Relaxed structures from a DFT study of the gas-phase reaction C6H5NH2 + SiF(OSiH3)3 → HF + Si(OSiH3)3(NHC6H5); second reactant: a molecular model of a fluoride, surface modeled: silica

They can include metastable forms and fragments. Learned potentials proposed many of the starting structures.

The reactants' complex (6 C, 1 F, 16 H, 1 N, 3 O and 4 Si atoms, singlet), relaxed in ωB97X-D3(BJ):
31
pbc="F F F"
N -1.556 0.459 1.34
H -1.917 1.316 0.946
H -1.726 0.407 2.333
C -1.897 -0.704 0.63
C -2.308 -0.628 -0.71
H -2.415 0.351 -1.184
C -2.561 -1.793 -1.433
H -2.875 -1.715 -2.478
C -2.416 -3.048 -0.838
H -2.615 -3.958 -1.409
C -2.02 -3.122 0.499
H -1.905 -4.097 0.982
C -1.761 -1.964 1.23
H -1.438 -2.031 2.273
F -0.455 2.82 -0.207
Si 0.871 1.95 -0.367
O 1.94 2.849 -1.177
Si 3.429 3.468 -0.846
H 4.37 2.372 -0.5
H 3.351 4.423 0.287
H 3.904 4.169 -2.062
O 1.486 1.626 1.089
Si 1.46 0.484 2.273
H 0.545 0.881 3.371
H 1.087 -0.844 1.733
H 2.839 0.416 2.82
O 0.475 0.637 -1.196
Si 0.917 -0.855 -1.723
H 0.244 -1.109 -3.018
H 2.391 -0.865 -1.925
H 0.556 -1.892 -0.733
